Relaxed structures from a DFT study of an O vacancy holding one H in amorphous In-Ga-Zn oxide (In:Ga:Zn = 2:1:2)

They can include metastable forms and reference structures, such as a clean host or a free molecule. Learned potentials proposed many of the starting structures, and made any amorphous part.

A periodic cell (Ga14HIn28O90Zn28, charge +1), relaxed in r2SCAN:
161
Lattice="12.712 0 0 0 12.712 0 0 0 12.712" pbc="T T T"
In 6.537 3.512 0.031
Ga 1.796 4.294 0.039
O 2.58 2.576 0.05
O 7.93 7.716 0.313
In 0.482 11.879 0.327
In 8.819 5.882 0.357
O 8.109 2.228 0.532
O 10.184 0.353 0.707
O 0.327 5.556 0.72
Zn 11.796 3.844 0.797
Zn 3.642 6.349 0.81
In 1.26 8.809 0.939
O 5.26 2.084 1.041
H 10.209 3.695 0.963
O 7.309 11.834 0.987
O 9.799 9.929 1.092
Zn 6.125 8.348 1.192
O 5.437 6.503 1.345
Zn 3.735 11.17 1.432
O 2.743 4.768 1.647
O 10.364 6.661 1.613
Ga 10.708 8.481 1.644
O 0.086 0.644 1.731
O 7.464 4.639 1.722
Zn 6.312 0.561 1.814
O 1.819 10.802 1.769
Zn 3.761 3.086 1.944
O 4.524 9.475 2.008
Zn 8.285 10.563 2.143
In 8.737 3.006 2.411
O 1.817 7.428 2.516
O 12.288 9.103 2.506
In 10.995 0.117 2.611
O 12.609 3.471 2.581
Ga 0.948 1.933 2.766
In 1.062 5.339 2.821
Ga 6.108 5.628 2.799
O 6.992 9.306 2.809
O 4.88 12.124 2.755
O 2.72 1.786 2.893
O 7.239 1.673 3.287
O 5.118 4.032 3.311
O 9.482 11.596 3.298
In 3.515 8.346 3.44
Ga 5.691 10.551 3.483
Zn 10.451 6.329 3.596
O 9.877 8.465 3.637
Zn 1.365 10.781 3.631
O 9.974 1.629 3.674
O 9.703 4.429 3.669
Ga 0.324 8.046 3.833
Zn 3.631 0.424 3.953
O 12.37 6.364 3.964
O 4.651 6.712 4.009
O 7.274 6.354 4.115
Zn 8.012 8.255 4.102
O 12.226 11.617 4.114
Ga 5.929 2.617 4.248
O 0.223 1.711 4.506
O 2.062 4.559 4.479
In 10.663 10.204 4.535
In 8.371 0.234 4.573
In 11.158 3.145 4.573
Zn 3.847 5.013 4.607
O 1.754 9.036 4.561
O 4.58 9.688 4.686
O 6.887 11.442 4.661
O 2.224 12.095 4.803
O 4.823 1.447 5.07
Ga 0.589 0.059 5.228
In 8.357 4.975 5.38
O 6.824 3.535 5.54
O 12.044 8.742 5.569
Zn 1.467 3.342 5.687
O 10.092 6.231 5.743
In 5.822 7.106 5.767
O 9.548 11.354 5.922
O 7.347 8.657 5.968
O 12.267 3.685 6.246
O 9.57 3.441 6.259
O 4.538 5.361 6.396
Zn 1.15 8.711 6.446
O 7.69 0.679 6.54
Zn 5.707 0.639 6.582
Ga 10.977 7.615 6.572
In 4.013 10.108 6.585
In 7.476 10.747 6.57
O 12.608 12.691 6.903
O 1.768 2.201 7.141
O 7.309 5.92 7.057
O 4.641 8.166 7.131
Zn 10.603 12.363 7.104
In 5.816 3.982 7.315
O 2.103 10.153 7.329
O 5.458 11.459 7.269
Zn 8.659 2.148 7.426
In 10.741 4.738 7.412
O 9.767 8.676 7.428
O 1.679 7.32 7.642
Zn 8.072 7.678 7.579
In 12.476 2.143 7.832
O 4.88 2.075 7.888
O 10.438 1.389 8.049
In 3.698 6.519 8.027
O 11.568 6.632 8.039
Ga 3.098 1.645 8.252
O 8.166 10.571 8.54
In 0.98 11.68 8.459
O 2.906 12.56 8.5
O 7.377 3.113 8.617
In 0.678 5.777 8.744
O 2.563 4.899 8.775
Ga 9.903 9.896 8.811
O 10.957 11.386 8.758
O 12.186 3.972 8.951
Zn 2.2 8.986 9.047
O 5.407 5.149 9.119
Zn 4.606 11.731 9.105
O 9.611 5.037 9.16
O 0.191 0.837 9.531
Zn 6.189 1.868 9.517
In 7.547 5.151 9.532
O 0.518 9.894 9.455
O 8.062 7.314 9.559
Zn 10.216 6.933 9.758
O 3.389 7.612 9.825
Zn 7.619 11.855 9.863
O 5.952 0.051 10.036
In 10.865 0.408 9.976
O 2.931 2.244 10.022
O 3.663 10.262 9.971
In 3.909 4.129 10.203
O 10.533 8.884 10.256
Zn 10.863 4.081 10.482
O 0.378 6.643 10.64
O 8.975 0.23 10.91
Ga 12.185 9.671 11.004
In 1.141 1.907 11.091
O 10.659 2.279 11.112
O 5.362 2.79 11.108
Zn 2.191 6.85 11.116
In 7.623 8.498 11.182
Zn 4.167 8.748 11.185
O 7.927 10.519 11.295
Zn 2.728 11.211 11.277
O 7.634 4.861 11.609
O 10.503 5.812 11.561
O 11.544 11.403 11.622
O 1.887 0.128 11.841
O 3.081 5.224 11.76
O 0.242 3.539 11.928
O 5.776 9.125 12.043
O 1.155 10.14 12.001
In 4.079 1.288 12.082
Ga 9.425 1.557 12.232
Ga 12.065 6.549 12.196
Zn 6.173 11.068 12.323
In 9.501 11.35 12.377
O 4.371 11.93 12.431
O 2.882 7.913 12.616
O 12.027 8.359 12.627

A periodic cell (Ga14HIn28O90Zn28, charge +1), relaxed in HSE06:
161
Lattice="12.712 0 0 0 12.712 0 0 0 12.712" pbc="T T T"
O 2.587 2.57 0.04
In 6.561 3.488 0.031
Ga 1.798 4.284 0.034
In 8.825 5.876 0.349
O 7.899 7.678 0.291
In 0.493 11.869 0.327
O 8.133 2.223 0.538
O 10.182 0.313 0.703
O 0.33 5.55 0.703
Zn 11.802 3.846 0.789
Zn 3.633 6.347 0.814
In 1.264 8.801 0.928
H 10.195 3.713 0.952
O 7.272 11.846 1.004
O 5.266 2.107 1.06
O 9.78 9.91 1.08
Zn 6.113 8.347 1.199
O 5.415 6.512 1.387
Zn 3.733 11.167 1.446
O 2.732 4.762 1.639
O 10.334 6.671 1.619
O 0.073 0.608 1.747
O 7.458 4.628 1.717
Ga 10.697 8.482 1.665
Zn 6.288 0.562 1.848
O 1.81 10.79 1.759
Zn 3.756 3.097 1.976
O 4.512 9.471 2.025
Zn 8.276 10.584 2.123
In 8.727 3.005 2.413
O 1.826 7.43 2.507
O 12.29 9.092 2.491
In 10.975 0.11 2.608
O 12.622 3.467 2.561
Ga 0.928 1.92 2.756
In 1.064 5.333 2.812
Ga 6.113 5.614 2.803
O 6.987 9.321 2.808
O 4.865 12.119 2.777
O 2.698 1.789 2.89
O 7.239 1.684 3.305
O 5.118 4.04 3.338
O 9.473 11.598 3.306
In 3.512 8.344 3.45
Ga 5.683 10.547 3.493
Zn 10.455 6.306 3.588
O 9.873 8.485 3.64
Zn 1.346 10.778 3.621
O 9.965 1.622 3.665
O 9.692 4.408 3.675
Ga 0.323 8.044 3.816
O 12.375 6.364 3.936
Zn 3.615 0.437 3.964
O 7.27 6.347 4.115
O 4.641 6.731 4.051
Zn 8 8.258 4.095
O 12.196 11.61 4.114
Ga 5.935 2.628 4.271
O 0.195 1.709 4.496
O 2.06 4.566 4.472
O 1.742 9.029 4.545
In 10.649 10.206 4.542
In 8.357 0.224 4.568
In 11.121 3.125 4.588
Zn 3.84 5.032 4.635
O 4.556 9.701 4.688
O 6.886 11.435 4.673
O 2.186 12.112 4.773
O 4.831 1.446 5.069
Ga 0.557 0.056 5.213
In 8.353 4.985 5.387
O 6.82 3.553 5.558
O 12.038 8.738 5.565
Zn 1.428 3.333 5.653
O 10.092 6.227 5.728
In 5.83 7.089 5.781
O 9.548 11.34 5.929
O 7.341 8.655 5.97
O 12.242 3.666 6.235
O 9.563 3.462 6.266
O 4.54 5.359 6.428
Zn 1.155 8.726 6.436
O 7.702 0.693 6.519
Zn 5.718 0.632 6.577
Ga 10.974 7.608 6.559
In 4.049 10.08 6.598
In 7.482 10.731 6.567
O 12.617 12.682 6.902
O 7.305 5.931 7.048
O 1.762 2.225 7.139
O 4.662 8.153 7.141
Zn 10.611 12.355 7.11
In 5.826 3.992 7.335
O 2.136 10.16 7.314
O 5.468 11.447 7.264
Zn 8.656 2.159 7.423
In 10.743 4.742 7.41
O 9.773 8.647 7.448
O 1.682 7.327 7.634
Zn 8.06 7.684 7.598
In 12.482 2.154 7.832
O 4.884 2.087 7.884
O 10.452 1.399 8.034
In 3.688 6.532 8.027
O 11.582 6.617 8.009
Ga 3.099 1.671 8.239
In 1.019 11.702 8.436
O 8.162 10.542 8.53
O 2.917 12.589 8.498
O 7.38 3.117 8.627
In 0.681 5.788 8.735
O 2.568 4.936 8.804
Ga 9.905 9.889 8.809
O 10.921 11.399 8.775
O 12.184 3.983 8.931
Zn 2.214 9.011 9.039
O 5.427 5.131 9.143
Zn 4.617 11.744 9.099
O 9.608 5.052 9.151
O 0.542 9.945 9.446
O 0.191 0.853 9.521
Zn 6.173 1.872 9.524
In 7.556 5.142 9.556
O 8.048 7.311 9.585
Zn 10.216 6.94 9.76
O 3.396 7.631 9.814
Zn 7.646 11.833 9.864
O 5.987 0.04 10.016
In 10.87 0.435 9.953
O 2.926 2.275 9.999
O 3.669 10.285 9.977
In 3.916 4.132 10.207
O 10.571 8.887 10.24
Zn 10.858 4.08 10.47
O 0.398 6.636 10.627
O 9.01 0.203 10.911
Ga 12.217 9.678 10.993
In 1.164 1.908 11.075
O 10.639 2.277 11.109
O 5.355 2.778 11.129
Zn 2.219 6.831 11.098
In 7.6 8.498 11.192
Zn 4.158 8.763 11.189
O 7.953 10.503 11.305
Zn 2.728 11.232 11.28
O 7.652 4.834 11.618
O 10.516 5.815 11.561
O 11.575 11.387 11.636
O 1.861 0.135 11.839
O 3.089 5.208 11.763
O 0.256 3.517 11.925
O 5.773 9.143 12.045
O 1.173 10.136 12
In 4.09 1.305 12.128
Ga 9.434 1.524 12.239
Ga 12.085 6.553 12.177
Zn 6.175 11.083 12.326
In 9.556 11.311 12.345
O 4.361 11.959 12.444
O 2.88 7.906 12.607
O 12.053 8.353 12.615

A periodic cell (Ga14HIn28O90Zn28, charge -1), relaxed in r2SCAN:
161
Lattice="12.712 0 0 0 12.712 0 0 0 12.712" pbc="T T T"
O 2.561 2.626 0.034
In 6.535 3.536 0.04
Ga 1.798 4.343 0.042
O 7.949 7.682 0.29
O 8.092 2.223 0.408
In 8.879 5.861 0.355
In 0.371 11.87 0.411
O 10.208 0.326 0.504
Zn 11.803 3.92 0.697
O 0.385 5.661 0.653
H 10.209 4.016 0.77
Zn 3.686 6.387 0.781
In 1.226 8.806 0.932
O 7.291 11.87 0.999
O 5.273 2.113 1.086
O 9.76 9.889 1.053
Zn 6.187 8.35 1.202
O 5.483 6.499 1.344
Zn 3.717 11.171 1.45
O 2.816 4.811 1.624
O 7.512 4.594 1.742
O 10.302 6.669 1.738
Ga 10.587 8.494 1.834
O 1.831 10.773 1.819
O 12.66 0.543 1.867
Zn 6.329 0.582 1.863
Zn 3.756 3.114 1.994
O 4.562 9.474 1.996
O 0.16 3.467 2.242
Zn 8.335 10.664 2.155
In 8.847 2.939 2.312
In 10.647 0.704 2.521
O 1.835 7.43 2.497
O 12.287 9.041 2.462
Ga 0.966 1.878 2.678
O 2.749 1.67 2.756
In 1.113 5.331 2.789
Ga 6.143 5.604 2.792
O 7.05 9.344 2.791
O 4.896 12.117 2.754
O 9.537 11.758 3.236
O 7.327 1.646 3.346
O 5.15 4.02 3.328
In 3.53 8.328 3.403
Ga 5.713 10.543 3.459
Zn 10.536 6.1 3.614
O 9.869 8.639 3.664
Zn 1.444 10.763 3.701
O 9.709 4.277 3.771
Ga 0.326 8.05 3.836
O 12.426 6.338 3.949
Zn 3.655 0.428 3.95
O 4.654 6.69 3.996
O 7.287 6.373 4.098
Zn 8.039 8.284 4.12
Ga 5.986 2.602 4.252
O 12.414 11.477 4.283
O 2.096 4.503 4.433
O 0.356 1.778 4.47
In 10.696 10.373 4.501
Zn 3.858 4.997 4.63
O 1.805 8.979 4.579
In 8.377 0.168 4.725
O 4.615 9.649 4.66
O 6.856 11.433 4.689
In 10.895 2.86 4.843
O 2.315 12.103 4.88
O 10.3 0.938 5.125
O 4.845 1.457 5.067
Ga 0.625 0.09 5.205
In 8.319 5.002 5.398
O 12.069 8.715 5.535
Zn 1.355 3.274 5.572
O 6.807 3.542 5.569
O 10.076 6.242 5.654
In 5.794 7.134 5.752
O 7.327 8.636 5.969
O 9.465 11.173 5.993
O 12.195 3.652 6.251
O 9.444 3.52 6.419
O 4.54 5.378 6.409
Ga 10.961 7.614 6.493
Zn 1.127 8.692 6.451
In 3.937 10.142 6.503
Zn 5.66 0.638 6.618
In 7.416 10.707 6.603
O 7.614 0.617 6.705
O 12.678 0.109 6.904
Zn 10.602 12.548 6.865
O 7.274 5.938 7.065
O 4.612 8.206 7.107
O 1.781 2.346 7.18
In 5.806 3.989 7.34
O 2.065 10.155 7.324
O 5.389 11.437 7.267
In 10.741 4.762 7.438
Zn 8.633 2.105 7.512
O 9.763 8.586 7.454
O 1.716 7.329 7.643
Zn 8.033 7.689 7.604
O 4.856 2.091 7.91
In 12.5 2.17 7.867
O 11.605 6.634 7.949
In 3.731 6.548 8.048
O 10.447 1.461 8.095
Ga 3.065 1.665 8.256
In 0.921 11.686 8.422
O 2.864 12.577 8.473
O 8.131 10.478 8.562
O 10.985 11.429 8.556
O 7.348 3.123 8.676
In 0.7 5.781 8.694
Ga 9.936 9.944 8.692
O 2.592 4.937 8.805
O 12.192 4.016 8.952
Zn 2.219 9.019 9.049
O 5.401 5.159 9.141
Zn 4.548 11.74 9.097
O 9.612 5.112 9.177
Zn 6.161 1.853 9.54
O 0.53 9.903 9.461
O 0.203 0.839 9.554
In 7.543 5.161 9.551
O 8 7.321 9.568
Zn 10.192 7.006 9.72
O 3.442 7.672 9.822
Zn 7.587 11.825 9.815
In 10.872 0.374 9.899
O 5.928 0.028 10.017
O 2.917 2.233 10.039
O 3.603 10.322 10.03
In 3.902 4.113 10.215
O 10.515 8.941 10.184
Zn 10.881 4.118 10.485
O 0.433 6.694 10.557
O 8.962 0.204 10.771
Ga 12.192 9.658 10.99
In 1.122 1.922 11.117
O 10.652 2.299 11.056
O 5.344 2.784 11.138
Zn 2.239 6.862 11.078
In 7.617 8.515 11.185
Zn 4.143 8.822 11.229
O 7.886 10.539 11.31
Zn 2.657 11.287 11.321
O 10.53 5.895 11.527
O 11.532 11.387 11.53
O 7.634 4.884 11.621
O 0.26 3.635 11.826
O 3.113 5.253 11.756
O 1.807 0.168 11.969
O 1.137 10.206 12.047
Ga 9.371 1.529 12.085
Ga 12.124 6.605 12.1
O 5.779 9.14 12.067
In 4.06 1.314 12.159
Zn 6.16 11.093 12.348
In 9.532 11.293 12.304
O 12.069 8.394 12.518
O 4.35 11.959 12.454
O 2.881 7.94 12.605

A periodic cell (Ga14HIn28O90Zn28, charge -1), relaxed in HSE06:
161
Lattice="12.712 0 0 0 12.712 0 0 0 12.712" pbc="T T T"
O 2.553 2.626 0.009
In 6.552 3.51 0.037
Ga 1.791 4.337 0.036
O 7.915 7.645 0.277
O 8.107 2.216 0.395
In 8.88 5.854 0.357
In 0.409 11.87 0.404
O 10.169 0.261 0.496
O 0.391 5.66 0.63
Zn 11.803 3.928 0.684
H 10.189 4.035 0.772
Zn 3.677 6.387 0.784
In 1.234 8.804 0.92
O 9.736 9.859 1.043
O 7.229 11.877 1.035
O 5.271 2.138 1.112
Zn 6.17 8.353 1.22
O 5.461 6.509 1.393
Zn 3.712 11.167 1.47
O 2.81 4.806 1.613
O 7.506 4.574 1.738
O 12.641 0.539 1.842
O 10.254 6.677 1.764
O 1.814 10.77 1.817
Zn 6.295 0.585 1.911
Ga 10.549 8.494 1.886
Zn 3.755 3.136 2.039
O 4.544 9.472 2.019
Zn 8.324 10.687 2.13
O 0.18 3.479 2.21
In 8.845 2.92 2.305
O 12.276 9.01 2.432
In 10.625 0.691 2.48
O 1.849 7.433 2.482
O 2.723 1.686 2.749
Ga 0.939 1.877 2.657
In 1.125 5.335 2.774
Ga 6.154 5.586 2.796
O 7.039 9.361 2.796
O 4.868 12.116 2.787
O 9.526 11.769 3.24
O 7.325 1.658 3.365
O 5.152 4.03 3.361
In 3.524 8.329 3.421
Ga 5.702 10.547 3.475
Zn 10.547 6.042 3.605
O 9.846 8.682 3.683
Zn 1.425 10.769 3.704
O 9.697 4.233 3.782
Ga 0.313 8.048 3.819
O 12.433 6.331 3.916
Zn 3.629 0.455 3.963
O 4.638 6.714 4.049
O 7.28 6.361 4.104
Zn 8.016 8.291 4.123
Ga 5.994 2.615 4.278
O 12.382 11.472 4.278
O 0.304 1.787 4.441
O 2.095 4.509 4.423
In 10.672 10.393 4.509
O 1.786 8.975 4.555
In 8.37 0.168 4.726
Zn 3.849 5.02 4.665
O 4.585 9.672 4.668
O 6.859 11.432 4.701
O 2.255 12.149 4.842
In 10.86 2.843 4.875
O 10.274 0.936 5.143
O 4.851 1.46 5.068
Ga 0.574 0.104 5.181
In 8.32 5.008 5.409
Zn 1.319 3.275 5.541
O 12.069 8.701 5.523
O 6.809 3.557 5.591
O 10.063 6.244 5.618
In 5.811 7.106 5.771
O 7.318 8.635 5.978
O 9.461 11.165 6.004
O 12.174 3.634 6.25
O 9.439 3.544 6.441
O 4.549 5.371 6.443
Zn 1.138 8.702 6.434
Ga 10.961 7.597 6.465
In 3.995 10.095 6.542
Zn 5.67 0.633 6.615
In 7.425 10.699 6.6
O 7.622 0.63 6.695
O 12.678 0.107 6.899
Zn 10.592 12.551 6.88
O 7.277 5.947 7.065
O 4.656 8.184 7.131
O 1.775 2.354 7.156
O 2.106 10.162 7.3
O 5.41 11.425 7.269
In 5.821 3.993 7.363
Zn 8.632 2.113 7.519
In 10.745 4.756 7.454
O 9.782 8.545 7.476
O 1.737 7.342 7.634
Zn 8.027 7.698 7.625
O 4.864 2.101 7.907
In 12.51 2.175 7.862
O 11.645 6.597 7.877
O 10.461 1.479 8.096
In 3.734 6.553 8.055
Ga 3.067 1.695 8.233
In 0.972 11.711 8.387
O 2.884 12.607 8.465
O 8.133 10.442 8.55
O 10.954 11.439 8.563
O 7.352 3.127 8.697
In 0.714 5.784 8.668
Ga 9.944 9.934 8.682
O 2.603 4.962 8.816
O 12.199 4.017 8.939
Zn 2.238 9.035 9.032
Zn 4.565 11.758 9.094
O 5.419 5.14 9.165
O 9.619 5.135 9.184
O 0.565 9.956 9.442
O 0.212 0.849 9.539
Zn 6.143 1.855 9.555
In 7.555 5.153 9.575
O 7.988 7.32 9.6
Zn 10.169 7.021 9.753
O 3.452 7.684 9.815
Zn 7.616 11.795 9.815
In 10.889 0.389 9.881
O 5.967 0.015 10.002
O 2.9 2.276 9.998
O 3.62 10.339 10.025
In 3.905 4.115 10.22
O 10.556 8.951 10.17
Zn 10.897 4.106 10.486
O 0.454 6.668 10.527
O 9.002 0.162 10.757
Ga 12.244 9.669 10.969
In 1.142 1.931 11.093
O 10.634 2.284 11.062
Zn 2.259 6.846 11.061
O 5.325 2.767 11.163
In 7.58 8.509 11.204
Zn 4.133 8.833 11.231
O 7.908 10.518 11.326
Zn 2.675 11.309 11.316
O 10.543 5.898 11.539
O 11.581 11.38 11.538
O 7.635 4.87 11.633
O 0.258 3.619 11.815
O 3.114 5.239 11.756
O 1.802 0.185 11.953
O 1.179 10.216 12.045
Ga 9.368 1.478 12.081
Ga 12.151 6.608 12.067
O 5.769 9.158 12.076
In 4.058 1.329 12.223
In 9.603 11.224 12.255
Zn 6.162 11.108 12.354
O 12.136 8.394 12.459
O 4.339 11.985 12.472
O 2.878 7.933 12.592

A periodic cell (Ga14HIn28O90Zn28, charge +1), relaxed in r2SCAN:
161
Lattice="12.712 0 0 0 12.712 0 0 0 12.712" pbc="T T T"
O 2.467 2.581 0.058
In 6.484 3.557 0.052
Ga 1.695 4.307 0.101
Zn 11.171 3.153 0.256
O 7.93 7.728 0.33
In 0.517 11.868 0.337
In 8.811 5.893 0.368
O 7.897 2.095 0.496
O 10.108 0.274 0.656
O 0.511 5.696 0.731
Zn 3.664 6.306 0.789
In 1.271 8.783 0.947
O 7.289 11.831 0.978
O 5.196 2.133 1.081
O 9.817 9.907 1.111
Zn 6.118 8.351 1.213
O 5.463 6.479 1.338
Zn 3.756 11.195 1.447
O 10.403 6.643 1.612
O 0.023 0.713 1.673
O 7.525 4.625 1.709
O 2.776 4.756 1.676
Ga 10.725 8.466 1.68
Zn 6.386 0.64 1.777
O 1.83 10.828 1.778
Zn 3.767 3.121 2.04
O 4.542 9.496 2.017
H 11.972 3.609 2.074
Zn 8.282 10.578 2.112
In 8.981 3.013 2.219
O 12.314 9.11 2.508
In 10.961 0.085 2.57
O 1.863 7.485 2.565
O 4.913 12.158 2.745
Ga 0.95 1.865 2.797
O 12.672 3.53 2.761
In 1.134 5.437 2.83
Ga 6.16 5.62 2.791
O 7.007 9.316 2.818
O 2.716 1.757 2.883
O 7.346 1.722 3.247
O 5.171 4.048 3.336
O 9.477 11.571 3.299
In 3.553 8.378 3.472
Ga 5.718 10.586 3.476
Zn 10.503 6.284 3.6
O 9.91 8.452 3.647
Zn 1.397 10.801 3.644
O 10.023 1.562 3.736
O 9.754 4.405 3.708
Ga 0.342 8.094 3.868
Zn 3.677 0.432 3.965
O 12.413 6.4 3.987
O 4.678 6.73 4.02
O 7.307 6.355 4.109
Zn 8.036 8.259 4.097
O 12.244 11.627 4.103
Ga 6.03 2.623 4.221
O 0.238 1.709 4.531
O 2.095 4.543 4.466
In 10.671 10.214 4.539
In 8.386 0.261 4.566
Zn 3.878 5.022 4.611
O 1.777 9.076 4.597
In 11.094 3.073 4.709
O 4.603 9.736 4.694
O 6.901 11.473 4.664
O 2.244 12.124 4.815
O 4.891 1.47 5.041
Ga 0.596 0.054 5.252
In 8.371 4.968 5.373
O 6.854 3.527 5.571
O 12.057 8.763 5.587
Zn 1.471 3.363 5.7
O 10.118 6.217 5.763
In 5.842 7.104 5.779
O 9.566 11.361 5.928
O 7.362 8.663 5.963
O 9.569 3.432 6.315
O 12.279 3.684 6.291
O 4.549 5.363 6.404
Zn 1.161 8.727 6.471
Zn 5.723 0.646 6.575
O 7.708 0.672 6.556
Ga 10.996 7.616 6.574
In 4.023 10.113 6.596
In 7.487 10.758 6.557
O 12.61 12.696 6.927
O 1.765 2.2 7.145
O 7.321 5.926 7.057
O 4.641 8.165 7.132
Zn 10.599 12.375 7.12
In 5.806 3.966 7.319
O 5.463 11.47 7.277
In 10.747 4.763 7.424
O 9.783 8.665 7.435
O 2.116 10.164 7.351
Zn 8.643 2.138 7.472
Zn 8.082 7.686 7.58
O 1.68 7.328 7.655
O 4.872 2.061 7.893
In 12.485 2.149 7.867
In 3.696 6.518 8.032
O 10.441 1.392 8.1
O 11.579 6.644 8.057
Ga 3.089 1.645 8.263
O 8.176 10.538 8.522
In 0.971 11.664 8.482
O 2.886 12.563 8.537
O 7.359 3.111 8.649
O 2.546 4.892 8.755
In 0.677 5.79 8.776
Ga 9.919 9.887 8.809
O 10.978 11.375 8.757
O 12.16 3.97 8.988
O 5.382 5.145 9.12
Zn 2.216 8.977 9.061
Zn 4.596 11.733 9.11
O 9.584 5.073 9.153
Zn 6.152 1.871 9.55
In 7.516 5.164 9.533
O 0.525 9.869 9.467
O 0.171 0.855 9.577
O 8.047 7.317 9.562
Zn 10.219 6.952 9.785
Zn 7.577 11.794 9.825
O 3.369 7.58 9.852
O 5.956 0.039 10.034
In 10.881 0.38 9.999
O 2.901 2.264 10.018
O 3.674 10.247 9.976
In 3.873 4.142 10.216
O 10.531 8.892 10.276
Zn 10.78 4.103 10.426
O 0.333 6.63 10.668
O 8.974 0.146 10.827
Ga 12.219 9.62 11.027
In 1.144 1.933 11.117
O 5.312 2.793 11.133
O 10.486 2.321 11.234
Zn 2.148 6.843 11.157
In 7.575 8.469 11.189
Zn 4.147 8.728 11.205
O 7.914 10.485 11.285
Zn 2.756 11.216 11.283
O 7.603 4.879 11.61
O 10.488 5.781 11.595
O 11.584 11.384 11.614
O 1.893 0.129 11.839
O 3.01 5.189 11.776
O 0.112 3.499 11.998
O 1.187 10.123 12.015
O 5.757 9.125 12.06
In 4.028 1.318 12.153
Ga 9.181 1.393 12.203
Ga 12.055 6.49 12.273
Zn 6.159 11.07 12.327
In 9.555 11.223 12.31
O 4.364 11.95 12.436
O 2.904 7.895 12.635
O 12.037 8.341 12.63

A periodic cell (Ga14HIn28O90Zn28, charge +1), relaxed in HSE06:
161
Lattice="12.712 0 0 0 12.712 0 0 0 12.712" pbc="T T T"
O 2.466 2.587 0.043
In 6.512 3.523 0.042
Ga 1.692 4.307 0.093
Zn 11.183 3.139 0.251
O 7.89 7.685 0.307
In 0.54 11.866 0.33
In 8.814 5.888 0.363
O 7.924 2.084 0.489
O 10.108 0.211 0.658
O 0.503 5.685 0.717
Zn 3.66 6.308 0.786
In 1.267 8.782 0.922
O 7.238 11.849 1.005
O 5.202 2.161 1.102
O 9.771 9.86 1.089
Zn 6.105 8.354 1.219
O 5.442 6.491 1.385
Zn 3.748 11.19 1.461
O 0.016 0.679 1.687
O 7.526 4.612 1.698
O 2.768 4.759 1.666
O 10.343 6.655 1.657
Zn 6.351 0.642 1.82
Ga 10.638 8.467 1.806
O 1.814 10.818 1.775
O 4.527 9.493 2.03
Zn 3.766 3.143 2.076
H 11.967 3.615 2.105
Zn 8.269 10.611 2.092
In 8.984 3.005 2.211
O 1.861 7.497 2.546
O 12.29 9.088 2.477
In 10.948 0.079 2.571
O 12.706 3.535 2.733
Ga 0.932 1.86 2.786
In 1.144 5.445 2.817
Ga 6.179 5.6 2.786
O 6.999 9.335 2.814
O 4.889 12.154 2.768
O 2.696 1.77 2.878
O 7.345 1.731 3.262
O 9.475 11.567 3.306
O 5.176 4.06 3.362
In 3.542 8.38 3.476
Ga 5.704 10.585 3.484
Zn 10.522 6.205 3.603
Zn 1.385 10.806 3.641
O 10.012 1.534 3.75
O 9.737 4.359 3.727
O 9.887 8.501 3.678
Ga 0.332 8.099 3.841
Zn 3.659 0.452 3.974
O 12.422 6.403 3.962
O 7.301 6.346 4.109
O 4.657 6.761 4.069
Zn 8.005 8.268 4.098
O 12.221 11.623 4.108
Ga 6.039 2.635 4.242
O 0.204 1.709 4.515
O 2.096 4.561 4.462
In 8.372 0.25 4.561
Zn 3.874 5.048 4.639
O 1.757 9.072 4.576
In 10.661 10.235 4.569
In 11.043 3.034 4.743
O 4.569 9.757 4.691
O 6.901 11.465 4.672
O 2.208 12.15 4.791
O 4.898 1.474 5.038
Ga 0.568 0.059 5.24
In 8.361 4.977 5.387
O 6.849 3.544 5.591
O 12.047 8.761 5.578
Zn 1.427 3.362 5.661
O 10.118 6.206 5.737
In 5.846 7.091 5.793
O 9.557 11.358 5.942
O 7.346 8.666 5.97
O 9.554 3.452 6.336
O 12.249 3.662 6.282
O 4.557 5.363 6.435
O 7.715 0.684 6.538
Zn 1.165 8.738 6.456
Zn 5.73 0.645 6.569
Ga 10.991 7.604 6.551
In 4.059 10.087 6.607
In 7.487 10.75 6.557
O 12.618 12.687 6.927
O 1.755 2.218 7.131
O 7.32 5.94 7.052
O 4.666 8.158 7.147
Zn 10.605 12.372 7.131
In 5.813 3.973 7.341
O 2.147 10.171 7.33
O 5.471 11.462 7.267
In 10.745 4.764 7.428
O 9.788 8.633 7.445
Zn 8.634 2.142 7.478
O 1.692 7.336 7.64
Zn 8.064 7.699 7.603
O 4.873 2.072 7.889
In 12.493 2.156 7.868
In 3.694 6.531 8.033
O 11.6 6.622 8.011
O 10.453 1.401 8.091
Ga 3.085 1.671 8.244
O 8.173 10.508 8.512
In 1.012 11.68 8.455
O 2.897 12.592 8.532
O 7.358 3.115 8.665
In 0.688 5.791 8.741
O 2.56 4.922 8.766
Ga 9.923 9.877 8.8
O 10.949 11.38 8.768
O 12.159 3.974 8.965
Zn 2.238 9 9.046
O 5.402 5.128 9.144
Zn 4.611 11.75 9.098
O 9.589 5.091 9.157
O 0.552 9.909 9.453
O 0.172 0.865 9.568
Zn 6.133 1.872 9.56
In 7.526 5.156 9.557
O 8.028 7.314 9.588
Zn 10.211 6.96 9.793
O 3.382 7.599 9.838
Zn 7.613 11.773 9.832
O 5.996 0.025 10.012
In 10.891 0.395 9.979
O 2.881 2.305 9.982
O 3.686 10.272 9.974
In 3.878 4.144 10.217
O 10.561 8.893 10.254
Zn 10.793 4.102 10.424
O 0.368 6.579 10.633
O 9.019 0.114 10.831
Ga 12.266 9.619 11.013
In 1.162 1.941 11.097
Zn 2.179 6.826 11.133
O 10.481 2.308 11.239
O 5.294 2.775 11.153
In 7.556 8.474 11.2
Zn 4.139 8.749 11.207
O 7.947 10.473 11.302
Zn 2.772 11.247 11.284
O 7.619 4.851 11.617
O 10.505 5.783 11.612
O 11.626 11.365 11.621
O 1.885 0.152 11.838
O 3.023 5.177 11.776
O 0.121 3.482 11.985
O 1.234 10.145 12.009
O 5.755 9.149 12.058
In 4.024 1.337 12.211
Ga 9.201 1.346 12.216
Ga 12.092 6.5 12.23
Zn 6.16 11.09 12.331
In 9.626 11.166 12.275
O 12.119 8.34 12.548
O 4.354 11.983 12.454
O 2.901 7.89 12.62
